Relaxed crystal structures

Li5BiO4 (P21/m), relaxed in r2SCAN:
{"group": "P2_1/m", "cell": {"a": 3.374, "b": 3.36, "c": 18.636, "beta": 87.19}, "sites": [["Li", "2e", 0.75, 0.25, 0], ["Li", "2e", 0.717, 0.25, 0.1221], ["Li", "2e", 0.2171, 0.75, 0.1219], ["Li", "2e", 0.6839, 0.25, 0.2444], ["Li", "2e", 0.1839, 0.75, 0.2443], ["O", "2e", 0.2335, 0.25, 0.061], ["O", "2e", 0.7006, 0.75, 0.183], ["O", "2e", 0.1698, 0.25, 0.2936], ["Bi", "2e", 0.1617, 0.25, 0.4024], ["O", "2e", 0.6054, 0.75, 0.4016]]}

LiBiO2 (P-42m), relaxed in r2SCAN:
{"group": "P-42m", "cell": {"a": 4.999, "c": 9.293}, "sites": [["Li", "1a", 0, 0, 0], ["Li", "1d", 0.5, 0.5, 0], ["Li", "2e", 0.5, 0, 0], ["Bi", "4n", 0.2361, 0.2361, 0.3121], ["O", "4n", 0.2011, 0.2011, 0.6811], ["O", "4n", 0.2506, 0.2506, 0.0934]]}

Li5BiO4 (P-1), relaxed in r2SCAN:
{"group": "P-1", "cell": {"a": 4.657, "b": 5.583, "c": 9.247, "alpha": 94.94, "beta": 86.93, "gamma": 65.66}, "sites": [["Li", "2i", 0.2434, 0.0008, 0.0051], ["Li", "2i", 0.4424, 0.6114, 0.102], ["Li", "2i", 0.9262, 0.6371, 0.1188], ["Li", "2i", 0.6365, 0.2067, 0.2335], ["Li", "2i", 0.1092, 0.2605, 0.2313], ["O", "2i", 0.8461, 0.3091, 0.058], ["O", "2i", 0.5022, 0.9292, 0.166], ["O", "2i", 0.2364, 0.5393, 0.2635], ["O", "2i", 0.9276, 0.1428, 0.3809], ["Bi", "2i", 0.3492, 0.8073, 0.3905]]}

LiBiO2 (P1), relaxed in r2SCAN:
{"group": "P1", "cell": {"a": 5.096, "b": 5.093, "c": 9.185, "alpha": 90.66, "beta": 90.15, "gamma": 90.04}, "sites": [["Li", "1a", 0, 0, 0], ["Li", "1a", 0.5006, 0.4983, 0.0001], ["Li", "1a", 0.4997, -0.0004, 0.0026], ["Li", "1a", -0.0005, 0.5004, -0.0024], ["O", "1a", 0.2473, 0.2543, 0.0923], ["O", "1a", 0.7538, 0.7516, 0.0919], ["O", "1a", 0.252, 0.7511, 0.9094], ["O", "1a", 0.75, 0.2444, 0.9064], ["Bi", "1a", 0.2557, 0.2525, 0.3149], ["Bi", "1a", 0.7455, 0.7519, 0.3143], ["Bi", "1a", 0.2447, 0.741, 0.6873], ["Bi", "1a", 0.7433, 0.2517, 0.6837], ["O", "1a", 0.6604, 0.3423, 0.3302], ["O", "1a", 0.3405, 0.8419, 0.3289], ["O", "1a", 0.3331, 0.3352, 0.67], ["O", "1a", 0.8339, 0.6562, 0.6716]]}

LiBiO2 (Iba2), relaxed in r2SCAN:
{"group": "Iba2", "cell": {"a": 18.308, "b": 5.274, "c": 4.863}, "sites": [["Li", "8c", 0.2511, 0.0006, 0.25], ["Bi", "8c", 0.0918, 0.2581, -0.0064], ["O", "8c", 0.2033, 0.2466, 0.0011], ["O", "8c", 0.085, 0.6527, 0.0587]]}
